Relaxed structures: amorphous SiO2/HfO2 with an oxide layer of 75% Tc and 25% In

Each slab has the added oxide between SiO2 below and HfO2 above. Learned potentials melted, quenched and relaxed it. DFT then relaxed only its middle, for up to 12 steps.

A slab (Hf24In2O120Si24Tc6), relaxed in r2SCAN:
176
Lattice="10.5 0 0 0 10.5 0 0 0 32" pbc="T T F"
O 8.244 7.063 5.345
O 8.393 4.509 5.356
O 7.973 9.884 5.43
O 0.347 5.81 5.567
O 7.394 2.097 5.698
O 5.726 4.216 5.83
O 3.001 4.612 5.859
Si 9.213 5.822 5.882
O 9.852 1.128 6.034
Si 7.237 3.66 6.134
Si 8.248 0.815 6.206
Si 8.273 8.459 6.187
O 0.649 3.451 6.277
Si 1.443 4.853 6.37
O 4.195 2.248 6.467
Si 4.308 3.884 6.554
O 9.821 8.393 6.623
Si 0.405 1.994 6.914
O 1.873 1.411 7.165
O 1.326 9.439 7.434
O 9.158 5.789 7.509
Si 3.43 1.327 7.554
O 7.431 8.527 7.602
O 7.485 3.846 7.747
O 3.8 10.243 7.659
O 7.784 0.582 7.76
O 1.698 5.361 7.901
Si 0.031 8.687 8.026
O 4.382 4.26 8.158
O 3.086 7.684 8.221
O 10.147 2.132 8.309
Si 2.68 9.255 8.281
Si 8.338 4.94 8.605
Si 7.905 9.722 8.641
Si 1.965 6.646 8.84
O 0.535 7.417 8.897
O 3.798 1.893 9.026
O 9.495 9.501 8.97
Si 4.316 3.344 9.516
O 9.422 4.216 9.565
O 7.61 5.885 9.712
Si 9.866 2.695 9.751
O 2.319 9.632 9.844
O 7.062 9.703 10.002
O 5.735 3.266 10.318
O 2.42 6.243 10.293
O 8.692 1.829 10.448
O 0.702 2.564 10.632
O 3.242 3.841 10.614
Si 7.752 6.09 11.339
Si 2.175 9.65 11.461
O 7.73 7.708 11.581
Si 7.329 9.28 11.556
Si 2.807 6.814 11.734
O 4.292 7.474 11.77
Si 6.066 3.598 11.889
O 1.173 0.318 11.969
Si 8.46 1.566 12.031
O 6.544 5.16 11.987
O 1.809 8.117 12.023
Si 0.854 1.915 12.103
O 3.595 10.003 12.14
Si 3.16 3.895 12.232
O 9.037 5.56 12.174
O 8.275 10.454 12.201
O 7.194 2.534 12.449
O 6.032 9.385 12.469
O 4.668 3.498 12.74
O 2.78 5.452 12.655
Si 4.566 8.815 12.691
O 9.859 2.002 12.8
O 2.042 2.819 12.78
In 9.015 5.626 14.184
O 4.291 8.435 14.205
O 0.645 5.182 14.338
O 9.205 7.775 14.269
O 3.017 4.154 15.338
O 0.88 9.384 15.34
In 2.906 8.952 15.523
Tc 1.783 5.234 15.64
Tc 9.819 8.611 15.687
O 6.094 0.425 15.79
O 2.382 6.85 15.836
O 3.318 0.471 15.959
O 8.786 5.051 16.046
O 6.651 7.25 16.116
O 8.713 9.753 16.217
Tc 4.821 1.029 16.698
O 4.911 2.695 16.689
O 10.044 7.388 16.84
O 10.052 1.674 16.96
O 0.944 4.773 17.062
O 4.3 8.585 17.098
Tc 5.819 7.789 17.477
O 2.026 1.891 18.018
Hf 9.374 4.909 17.959
O 4.977 0.413 18.328
O 6.795 8.853 18.337
Tc 0.429 1.569 18.4
O 5.434 6.465 18.542
O 7.574 4.204 18.714
O 0.261 10.337 18.771
O 10.184 3.314 18.89
O 9.88 6.275 19.184
O 5.623 2.577 19.586
Tc 6.888 3.484 20.227
O 0.359 1.593 20.427
Hf 4.866 10.463 20.38
O 2.957 0.532 20.456
O 3.249 5.588 20.498
O 8.078 2.153 20.591
O 4.163 8.563 20.576
Hf 4.843 6.688 20.652
O 1.301 8.37 20.765
O 5.91 4.859 20.901
O 9.262 8.571 20.893
O 8.519 4.684 21.038
Hf 10.406 6.851 21.049
Hf 0.137 10.074 20.958
Hf 10.028 3.355 21.145
O 6.769 10.103 21.061
O 0.75 4.936 21.276
O 6.751 7.103 21.291
O 5.07 1.407 21.782
Hf 2.959 1.279 22.275
O 2.989 3.255 22.319
O 6.847 3.267 22.305
Hf 2.513 5.17 22.276
Hf 2.736 8.556 22.333
Hf 7.695 8.608 22.259
O 9.113 0.139 22.368
Hf 7.013 1.139 22.499
Hf 7.372 5.41 22.549
O 9.122 6.58 22.643
O 4.083 6.786 22.607
O 1.375 10.278 22.565
O 10.3 2.878 22.938
O 1.311 7.008 22.921
O 3.991 10.062 22.87
O 6.82 9.942 23.614
O 6.706 7.248 23.778
O 8.911 8.558 24.023
O 8.281 4.537 24.169
O 3.166 4.942 24.287
O 3.183 1.562 24.446
O 5.797 1.56 24.395
O 8.504 1.665 24.424
O 5.694 5.007 24.405
O 3.233 8.412 24.411
Hf 9.591 10.472 24.361
O 0.412 5.035 24.629
Hf 10.242 7.031 24.612
Hf 4.673 3.288 24.782
Hf 4.779 6.822 24.812
Hf 9.841 3.233 24.889
O 0.484 1.376 24.954
Hf 4.58 0.001 25.125
O 0.505 8.979 25.159
Hf 7.355 8.243 25.484
O 5.379 8.77 25.614
Hf 7.266 4.935 25.807
O 8.658 6.668 25.82
Hf 1.959 5.037 25.932
O 8.094 10.143 25.922
Hf 7.133 1.622 25.96
Hf 2.059 1.758 26.093
Hf 2.2 8.384 26.069
O 3.306 3.359 26.322
O 6.027 3.374 26.29
O 3.385 6.65 26.331
O 6.228 6.609 26.309
O 8.502 3.292 26.442
O 0.93 6.793 26.373
O 0.829 3.368 26.494
O 2.76 10.339 26.517
O 5.517 0.679 26.7

A slab (Hf24In2O120Si24Tc6), relaxed in r2SCAN:
176
Lattice="10.5 0 0 0 10.5 0 0 0 32" pbc="T T F"
O 4.413 2.258 5.453
O 3.94 5.146 5.503
O 2.058 3.404 5.642
O 4.41 7.723 5.757
O 5.436 10.142 5.844
O 2.868 0.084 5.914
O 1.858 6.798 5.912
Si 3.628 3.621 5.987
O 9.622 7.086 5.961
O 7.02 7.79 6.119
Si 4.308 0.776 6.202
O 0.536 1.276 6.15
Si 3.434 6.524 6.239
O 0.703 9.109 6.331
Si 5.616 8.594 6.408
O 10.113 3.799 6.482
Si 0.883 2.815 6.571
O 7.891 5.193 6.592
Si 0.564 7.515 6.589
Si 8.194 6.815 6.712
Si 1.424 10.497 6.65
O 8.135 2.381 7.303
Si 8.693 3.921 7.256
O 3.928 3.719 7.576
O 4.317 1.161 7.793
O 3.536 6.479 7.849
O 5.439 8.671 8.025
O 1.507 2.741 8.087
O 0.491 7.145 8.185
O 1.609 0.13 8.272
O 6.822 0.281 8.321
O 8.406 7.182 8.293
Si 4.563 2.6 8.53
Si 7.302 1.797 8.588
O 6.127 2.892 8.628
O 8.848 4.271 8.816
Si 1.221 1.483 9.074
O 10.117 1.491 9.218
Si 9.74 7.282 9.232
Si 6.03 9.64 9.175
Si 3.746 6.593 9.412
O 5.333 6.507 9.848
O 9.929 8.747 9.898
O 7.828 1.725 10.13
O 4.053 2.617 10.066
O 3.062 5.308 10.126
O 2.972 7.876 10.086
O 7.129 8.887 10.126
O 4.935 10.179 10.265
Si 8.846 4.654 10.369
O 9.659 6.096 10.38
O 1.707 1.766 10.568
Si 9.365 1.779 10.62
O 7.307 4.863 10.85
O 9.54 3.352 11.132
Si 6.093 5.891 11.169
Si 3.005 2.416 11.267
Si 10.091 9.358 11.4
O 9.838 0.489 11.53
Si 3.283 5.236 11.735
Si 2.524 8.092 11.652
Si 7.303 8.571 11.717
O 1.081 8.843 11.865
Si 4.869 10.042 11.905
O 6.78 7.077 12.018
O 2.717 3.767 12.12
O 4.888 5.237 12.053
O 8.839 8.704 12.211
O 3.291 1.183 12.318
O 2.562 6.584 12.339
O 3.698 9 12.313
O 6.307 9.586 12.491
O 4.71 1.014 12.644
O 7.98 2.481 14.158
O 8.899 10.443 14.683
Tc 8.861 1.532 15.235
O 10.437 2.125 15.32
O 6.018 0.387 15.836
O 0.835 5.33 15.964
O 5.584 3.16 16.221
O 8.097 1.547 16.916
O 9.129 6.702 16.988
O 9.227 3.905 17.183
Tc 10.179 5.347 17.171
O 7.967 9.208 17.157
Tc 6.498 10.126 17.24
O 1.97 2.143 17.426
O 5.292 8.876 17.477
Tc 5.342 3.554 17.821
O 4.564 5.148 17.901
O 2.955 7.557 18.17
O 10.056 0.72 18.333
O 1.911 10.106 18.279
O 4.314 2.407 18.483
O 6.905 3.494 18.645
In 5.03 7.116 18.573
O 6.478 0.54 18.71
Tc 1.21 1.377 18.676
O 0.41 5.514 18.706
Hf 8.821 2.385 18.759
In 8.499 7.855 18.829
O 0.052 8.281 18.798
O 6.924 6.502 19.026
Tc 1.753 8.456 19.032
O 0.203 2.81 19.352
O 2.125 1.532 20.429
O 8.807 4.167 20.405
O 8.157 9.193 20.366
O 8.318 1.566 20.498
O 1.68 6.89 20.584
O 4.645 6.976 20.573
O 2.092 9.345 20.598
O 5.179 9.498 20.648
O 5.255 4.452 20.737
O 8.939 6.709 20.675
O 1.816 4.304 20.774
Hf 7.15 5.35 20.839
O 5.207 1.511 20.902
Hf 6.869 0.149 21.035
Hf 0.061 5.372 20.972
Hf 3.585 0.228 21.163
Hf 3.457 5.382 21.198
Hf 1.659 2.732 22.198
Hf 8.825 2.669 22.198
Hf 5.172 8.102 22.227
Hf 8.716 8.152 22.18
Hf 5.34 2.943 22.275
Hf 1.607 8.129 22.297
O 10.412 9.122 22.269
O 7.138 3.93 22.361
O 10.438 3.963 22.396
O 6.899 6.649 22.423
O 3.523 3.888 22.555
O 3.476 9.224 22.581
O 6.936 9.233 22.552
O 3.339 1.4 22.728
O 7.047 1.403 22.705
O 0.01 1.505 22.65
O 0.078 6.591 22.664
O 3.44 6.646 22.738
O 1.723 2.545 24.34
O 5.224 2.543 24.338
O 8.725 2.542 24.338
O 1.723 7.795 24.348
O 5.223 7.793 24.343
O 8.728 7.792 24.346
O 1.726 0.018 24.537
O 5.226 0.017 24.535
O 8.73 0.016 24.538
O 1.726 5.269 24.54
O 5.224 5.269 24.539
O 8.727 5.267 24.538
Hf 3.476 1.132 24.823
Hf 6.978 1.13 24.822
Hf 10.477 1.132 24.825
Hf 3.475 6.384 24.831
Hf 6.977 6.381 24.829
Hf 10.476 6.383 24.832
Hf 1.725 3.796 25.926
Hf 5.225 3.793 25.924
Hf 8.726 3.793 25.924
Hf 1.726 9.048 25.93
Hf 5.226 9.046 25.927
Hf 8.728 9.046 25.929
O 3.478 2.501 26.294
O 6.976 2.501 26.292
O 10.473 2.5 26.297
O 3.481 7.752 26.303
O 6.973 7.753 26.297
O 10.474 7.75 26.306
O 6.978 10.194 26.349
O 3.474 4.942 26.354
O 6.976 4.942 26.352
O 10.476 4.941 26.354
O 3.475 10.194 26.35
O 10.478 10.192 26.353

A slab (Hf24In2O120Si24Tc6), relaxed in r2SCAN:
176
Lattice="10.5 0 0 0 10.5 0 0 0 32" pbc="T T F"
O 0.461 9.756 5.394
O 0.655 1.933 5.499
O 9.621 7.134 5.589
O 3.019 0.403 5.827
O 9.746 4.379 5.893
Si 1.363 0.512 6.003
Si 9.87 8.713 6.087
O 8.379 9.39 6.077
Si 10.28 2.947 6.484
Si 9.252 5.818 6.537
O 5.738 10.232 6.506
O 7.651 5.815 6.942
O 3.642 8.702 6.945
Si 4.124 10.233 6.884
O 8.962 2.128 7.022
O 4.944 6.432 7.02
Si 7.14 9.61 7.134
O 2.16 6.698 7.483
O 0.056 8.493 7.54
O 1.25 0.537 7.62
Si 6.43 6.566 7.735
Si 3.674 7.267 7.655
O 0.745 3.134 7.799
O 6.796 8.162 7.798
O 10.139 5.967 7.893
Si 0.728 7.141 8.136
O 7.773 0.113 8.248
O 4.055 0.388 8.377
Si 8.644 1.46 8.474
Si 0.999 1.764 8.656
O 10.052 1.36 9.318
O 7.625 2.376 9.309
O 6.143 5.999 9.256
O 3.961 7.389 9.25
O 2.292 1.971 9.587
Si 3.762 1.267 9.675
O 0.856 7.396 9.714
O 5.007 2.28 9.772
Si 5.237 7.027 10.212
Si 6.485 2.002 10.383
O 6.075 8.365 10.611
O 6.633 0.479 10.95
O 3.723 0.427 11.071
Si 0.645 7.326 11.306
O 6.676 3.117 11.501
O 4.645 6.38 11.577
Si 6.602 9.501 11.647
O 10.087 6.133 11.668
O 0.284 8.856 11.823
O 2.046 6.851 11.936
O 8.139 9.254 12.19
O 1.497 0.681 12.354
Si 3.047 1.036 12.419
O 9.597 0.973 12.531
O 3.444 2.605 12.552
Si 3.436 6.552 12.667
Si 0.214 10.247 12.699
O 7.9 5.058 12.798
Si 6.95 3.772 12.914
Si 9.528 5.27 12.946
O 5.649 9.502 12.941
O 10.063 3.665 12.992
O 8.12 8.009 12.979
Si 9.407 2.263 13.479
O 3.315 5.135 13.468
O 3.634 7.906 13.584
O 3.571 0.213 13.738
O 7.795 2.599 13.746
Si 3.978 3.662 13.715
O 5.569 3.979 13.66
Si 4.418 9.276 13.934
O 0.164 9.743 14.245
O 9.922 6.031 14.286
In 9.474 7.99 14.591
O 5.925 7.198 14.651
O 9.659 1.762 15.048
O 3.726 2.827 15.072
O 4.702 9.544 15.506
O 7.402 9.375 15.559
O 6.282 1.468 15.834
O 1.882 5.535 15.841
Hf 4.105 1.069 15.943
Tc 7.949 2.057 15.999
Tc 6.561 7.957 16.005
O 4.543 5.255 16.2
O 2.059 0.935 16.45
In 0.128 10.481 16.422
O 8.021 3.62 16.547
O 7.913 6.942 16.481
O 9.976 8.505 16.537
Tc 3.072 5.391 17.003
O 8.67 1.041 17.239
O 5.548 7.886 17.438
O 3.078 6.95 17.823
O 4.143 1.5 17.852
O 2.691 3.873 17.866
O 9.913 5.363 18.186
Hf 2.247 1.824 18.335
Hf 9.193 7.468 18.253
O 0.882 0.107 18.629
O 0.715 7.957 18.628
O 6.543 3.522 18.716
O 8.337 9.134 18.718
O 0.482 2.999 18.825
O 7.425 6.061 18.82
O 4.669 5.386 18.937
Hf 4.452 8.06 19.163
O 3.168 9.779 19.264
O 5.66 9.776 19.388
Tc 6.249 4.988 19.459
Tc 10.446 4.478 19.594
Tc 1.402 9.155 19.712
Hf 7.606 10.38 20.028
O 1.268 5.497 20.072
O 2.73 1.698 20.328
O 9.389 7.04 20.257
O 5.672 7.17 20.392
O 2.717 7.705 20.404
O 9.108 1.099 20.502
O 8.969 4.081 20.475
Hf 4.433 0.442 20.564
O 6.146 1.507 20.607
O 0.479 9.292 21.135
O 6.234 4.51 21.205
O 0.612 3.543 21.402
O 7.743 9.172 21.591
O 3.131 4.452 21.816
Hf 9.59 2.304 21.93
Hf 2.456 6.311 21.859
O 4.722 9.551 21.87
Hf 9.312 7.741 22.032
Hf 2.31 2.703 22.1
Hf 5.997 2.76 22.179
Hf 5.914 7.984 22.189
O 4.245 1.759 22.482
O 0.621 6.748 22.6
O 0.716 1.422 22.676
O 7.69 1.945 22.686
O 4.242 6.834 22.673
O 7.671 6.815 22.658
O 2.437 2.81 24.286
O 5.939 2.811 24.287
O 9.44 2.809 24.289
O 2.44 8.06 24.284
O 5.942 8.062 24.283
O 9.442 8.062 24.282
O 2.439 0.283 24.479
O 5.941 0.285 24.481
O 9.439 0.282 24.483
O 2.44 5.534 24.482
O 5.937 5.533 24.481
O 9.437 5.533 24.483
Hf 0.689 1.397 24.771
Hf 4.19 1.398 24.768
Hf 7.691 1.399 24.772
Hf 0.688 6.647 24.767
Hf 4.189 6.649 24.768
Hf 7.687 6.647 24.769
Hf 2.438 4.061 25.871
Hf 5.936 4.061 25.871
Hf 9.438 4.061 25.873
Hf 2.439 9.311 25.869
Hf 5.94 9.312 25.869
Hf 9.439 9.309 25.87
O 0.689 2.765 26.244
O 4.188 2.765 26.241
O 7.69 2.766 26.244
O 0.688 8.015 26.238
O 4.191 8.017 26.239
O 7.689 8.016 26.24
O 0.689 5.207 26.294
O 4.188 5.207 26.296
O 7.685 5.207 26.297
O 0.69 10.456 26.296
O 4.189 10.457 26.293
O 7.688 10.458 26.298

A slab (Hf24In2O120Si24Tc6), relaxed in r2SCAN:
176
Lattice="10.5 0 0 0 10.5 0 0 0 32" pbc="T T F"
O 3.448 8.718 5.384
O 0.634 7.739 5.539
O 6.03 9.548 5.514
O 8.596 8.468 5.873
O 4.009 0.845 5.981
O 7.993 0.663 6.146
Si 2.166 7.961 6.11
Si 4.506 9.771 6.096
O 9.42 3.087 6.264
O 2.666 6.396 6.336
Si 7.485 9.611 6.287
O 3.148 3.468 6.448
O 9.349 5.873 6.356
Si 9.773 7.464 6.429
O 10.472 0.589 6.53
Si 9.185 1.55 6.824
Si 3.411 1.947 7.043
Si 2.521 4.906 7.044
Si 9.834 4.478 7.069
O 0.948 4.583 7.218
O 1.863 9.152 7.225
Si 1.078 0.036 7.586
O 2.069 1.305 7.701
O 4.611 9.432 7.693
O 7.209 9.273 7.85
O 10.144 7.732 8.005
O 4.399 2.02 8.341
O 8.902 1.745 8.424
O 3.348 5.159 8.402
O 9.188 4.302 8.558
Si 5.838 8.989 8.648
O 0.243 10.16 8.926
O 5.655 7.423 9.036
Si 10.402 8.624 9.338
Si 9.094 2.961 9.492
Si 3.983 1.995 9.906
Si 3.268 4.941 9.985
O 5.912 9.826 10.023
O 3.244 3.372 10.31
O 1.141 8.229 10.327
O 9.074 8.473 10.251
O 10.454 2.783 10.379
O 2.997 0.807 10.45
O 1.861 5.518 10.477
Si 5.761 6.698 10.483
O 7.887 3.012 10.587
O 7.202 5.975 10.575
O 4.541 5.664 10.676
O 5.328 1.905 10.784
O 9.815 5.652 11.153
Si 6.178 9.389 11.564
Si 0.846 5.569 11.717
Si 8.313 5.852 11.747
O 5.704 7.84 11.655
Si 1.233 8.464 11.949
Si 8.903 8.631 11.868
Si 2.565 0.706 12.035
Si 0.221 2.713 11.994
O 7.704 9.671 12.037
Si 7.848 3.049 12.233
O 1.178 1.47 12.332
Si 5.275 1.472 12.345
O 2.354 9.591 12.328
O 0.88 4.135 12.507
O 1.292 6.926 12.543
O 10.319 9.1 12.474
O 5.395 10.368 12.549
O 8.419 7.244 12.564
O 9.281 2.446 12.717
O 7.847 4.617 12.684
O 3.714 1.589 12.847
O 6.564 2.297 12.918
O 2.461 0.296 15.264
O 2.182 8.046 15.352
O 0.542 2.42 15.696
O 2.659 4.09 15.691
Tc 1.843 9.494 16.143
O 0.179 9.668 16.337
Tc 1.476 3.411 16.65
O 7.902 4.978 16.905
O 4.973 5.492 17.144
O 0.402 4.618 17.331
O 7.127 0.726 17.381
O 2.583 9.486 17.794
O 2.207 2.435 18.01
O 2.642 5.188 18.395
O 7.148 8.718 18.447
Tc 8.029 5.186 18.556
Tc 4.36 5.481 18.696
Tc 7.161 10.359 18.812
O 9.418 6.27 18.923
O 0.653 0.578 19.138
O 6.557 5.851 19.114
O 8.322 3.667 19.258
Hf 0.824 5.639 19.309
O 1.405 7.452 19.299
O 4.327 7.019 19.514
O 4.716 4.035 19.596
O 8.633 0.254 19.683
O 0.649 3.488 19.672
Hf 1.808 9.31 19.678
O 5.746 0.273 19.769
Tc 1.537 1.938 19.815
O 2.941 0.655 20.008
O 2.583 2.719 21.156
O 3.028 8.914 21.232
O 0.341 5.605 21.305
O 0.451 9.268 21.306
O 0.476 1.594 21.375
O 2.959 5.536 21.419
O 8.197 5.535 21.417
Hf 4.473 0.167 21.567
O 8.348 2.011 21.602
O 5.285 2.075 21.646
O 5.464 5.542 21.648
O 5.51 8.897 21.573
O 8.326 8.947 21.57
In 9.32 3.825 21.743
Hf 9.32 0.213 21.792
Hf 4.267 3.883 21.844
Hf 4.258 7.224 21.811
In 9.38 7.207 21.837
O 2.767 0.393 22.852
Hf 1.634 5.561 22.994
Hf 1.62 9.092 23.004
Hf 6.84 2.047 23.061
Hf 1.635 2.102 23.075
Hf 6.894 5.514 23.088
Hf 6.879 8.946 23.089
O 2.757 7.341 23.207
O 7.929 0.247 23.285
O 0.266 3.757 23.327
O 2.807 3.795 23.341
O 5.427 0.22 23.43
O 7.915 3.776 23.38
O 7.939 7.227 23.444
O 0.285 7.322 23.421
O 0.207 0.256 23.483
O 5.441 3.788 23.519
O 5.414 7.271 23.519
O 1.337 5.523 25.145
O 6.587 5.527 25.148
O 1.337 9.026 25.15
O 1.335 2.035 25.151
O 6.585 2.025 25.152
O 6.588 9.021 25.151
O 4.06 2.024 25.344
O 9.308 2.029 25.342
O 4.062 5.524 25.341
O 9.311 5.527 25.338
O 4.061 9.023 25.342
O 9.313 9.029 25.344
Hf 5.176 0.274 25.635
Hf 10.426 0.28 25.634
Hf 5.177 3.776 25.634
Hf 10.428 3.778 25.632
Hf 5.18 7.274 25.635
Hf 10.428 7.276 25.629
Hf 2.591 2.026 26.733
Hf 7.842 2.026 26.735
Hf 2.592 5.524 26.73
Hf 7.845 5.525 26.732
Hf 2.593 9.023 26.732
Hf 7.843 9.024 26.733
O 1.299 0.281 27.104
O 6.548 0.275 27.105
O 1.3 3.781 27.107
O 6.551 3.778 27.105
O 1.301 7.275 27.101
O 6.552 7.276 27.108
O 3.739 0.272 27.157
O 8.989 0.277 27.16
O 3.742 3.774 27.158
O 8.992 3.776 27.157
O 3.741 7.274 27.158
O 8.993 7.274 27.154

A slab (Hf24In2O120Si24Tc6), relaxed in r2SCAN:
176
Lattice="10.5 0 0 0 10.5 0 0 0 31" pbc="T T F"
O 6.463 9.793 5.006
O 0.962 0.732 5.06
O 8.982 10.395 5.067
O 8.366 7.775 5.244
O 3.79 0.089 5.288
O 9.45 2.54 5.308
O 7.145 3.904 5.387
O 9.337 5.275 5.617
Si 7.912 9.303 5.585
Si 9.97 1.032 5.667
O 4.889 5.607 5.69
O 4.597 8.189 5.734
Si 5.062 9.721 5.844
Si 2.286 0.317 5.924
O 4.737 3.018 5.93
Si 8.681 3.822 5.955
Si 5.747 4.28 6.122
Si 9.066 6.73 6.299
Si 4.341 6.861 6.595
O 0.046 7.358 6.629
O 1.889 9.407 6.635
O 2.49 1.681 6.797
O 2.732 6.909 6.941
Si 3.699 2.698 7.12
Si 1.471 7.931 7.193
O 7.829 9.237 7.219
O 9.979 0.842 7.283
O 5.452 10.163 7.383
O 8.748 3.639 7.575
O 8.011 6.479 7.559
O 3.157 4.156 7.66
O 6.177 4.528 7.673
O 5.326 6.929 7.905
O 4.516 2.015 8.339
O 0.675 4.201 8.299
Si 6.609 5.971 8.279
Si 6.807 9.943 8.273
O 7.731 0.707 8.756
Si 9.366 0.778 8.786
Si 9.738 3.691 8.849
O 1.287 8.139 8.766
Si 2.144 4.195 8.914
O 9.762 2.195 9.495
O 6.327 9.222 9.63
O 9.975 9.978 9.57
O 2.432 2.815 9.737
Si 4.012 2.401 9.838
O 2.382 5.434 9.912
O 6.818 6.064 9.863
O 9.357 4.804 9.953
Si 0.411 8.703 9.984
O 4.852 3.725 10.291
O 10.036 7.427 10.507
O 4.107 1.298 11.008
Si 9.772 5.915 11.066
O 1.479 9.171 11.101
O 4.167 8.975 11.225
Si 5.775 9.182 11.16
Si 2.237 5.526 11.534
Si 6.906 6.36 11.453
O 0.623 5.37 11.838
O 6.528 7.896 11.813
Si 4.872 4.127 11.87
Si 2.753 8.582 11.938
O 6.128 0.076 11.956
O 8.422 6.048 11.974
O 2.714 6.972 11.98
O 3.289 4.469 12.241
O 5.824 5.389 12.171
Si 5.045 1.245 12.366
O 5.51 2.808 12.583
O 2.587 9.051 13.451
O 0.243 0.477 13.66
O 4.346 0.882 13.752
O 8.22 9.948 13.896
O 9.87 3.294 14.19
In 2.522 0.355 14.335
Tc 9.697 10.055 14.644
O 10.471 8.468 14.725
O 1.358 5.094 14.769
O 1.86 2.314 14.992
Tc 0.68 3.599 15.188
O 4.997 5.403 15.371
O 5.895 2.739 15.558
O 2.075 9.889 16.111
O 9.562 0.387 16.186
O 7.506 6.647 16.324
O 3.051 7.167 16.331
O 6.469 0.222 16.434
Hf 1.145 7.952 16.387
Tc 4.045 5.754 16.687
Tc 5.633 1.635 16.774
O 0.104 3.66 16.833
O 9.172 8.577 16.908
O 3.915 1.339 17.032
O 3.065 4.434 17.025
O 0.439 6.399 17.217
Tc 7.995 7.454 17.711
Hf 2.553 10.489 18.022
O 5.04 6.033 18.113
O 1.051 9.001 18.139
O 0.745 1.185 18.159
O 6.613 8.332 18.238
Hf 9.891 10.105 18.242
O 6.286 2.319 18.269
In 0.093 4.988 18.601
O 3.987 9.274 18.591
O 8.423 6.131 18.768
O 9.014 8.53 19.402
O 9.495 3.592 19.682
O 9.403 0.745 19.812
O 1.506 3.932 19.831
O 0.811 6.922 19.845
O 4.185 3.936 19.857
O 2.024 0.404 20.018
O 4.814 0.709 20.078
Hf 0.545 2.091 20.09
Hf 5.264 9.097 20.122
Hf 5.258 5.712 20.241
O 3.546 7.238 20.248
Hf 5.621 2.538 20.261
O 6.736 4.42 20.422
O 6.369 7.316 20.706
O 7.052 9.732 20.857
Tc 1.971 7.238 21.048
Hf 8.359 7.773 21.163
O 7.185 2.164 21.404
Hf 8.473 3.943 21.359
Hf 8.387 0.508 21.514
Hf 3.268 0.638 21.512
Hf 2.844 3.969 21.461
O 1.85 2.221 21.696
O 9.097 5.878 21.685
O 1.603 8.753 21.665
O 9.694 2.271 21.903
O 4.351 2.397 21.931
O 4.382 5.437 21.949
O 4.302 9.385 21.855
O 1.75 5.781 21.992
O 9.43 9.271 21.98
O 3.092 0.521 23.594
O 8.345 0.527 23.58
O 3.093 4.011 23.601
O 8.345 4.023 23.58
O 3.095 7.509 23.594
O 8.347 7.521 23.578
O 0.37 0.523 23.79
O 5.616 0.523 23.778
O 0.371 4.021 23.793
O 5.618 4.021 23.784
O 0.373 7.523 23.785
O 5.619 7.519 23.774
Hf 4.498 2.271 24.08
Hf 9.754 2.273 24.072
Hf 4.5 5.769 24.079
Hf 9.756 5.773 24.068
Hf 4.502 9.269 24.071
Hf 9.757 9.273 24.069
Hf 1.838 0.519 25.181
Hf 7.086 0.523 25.163
Hf 1.836 4.018 25.185
Hf 7.089 4.023 25.165
Hf 1.837 7.518 25.179
Hf 7.089 7.522 25.16
O 8.376 2.276 25.537
O 8.377 5.777 25.532
O 3.129 9.264 25.542
O 8.376 9.273 25.53
O 0.685 2.27 25.609
O 3.129 2.263 25.558
O 5.937 2.273 25.599
O 0.685 5.773 25.605
O 3.128 5.767 25.553
O 5.938 5.776 25.599
O 0.686 9.271 25.607
O 5.938 9.273 25.593
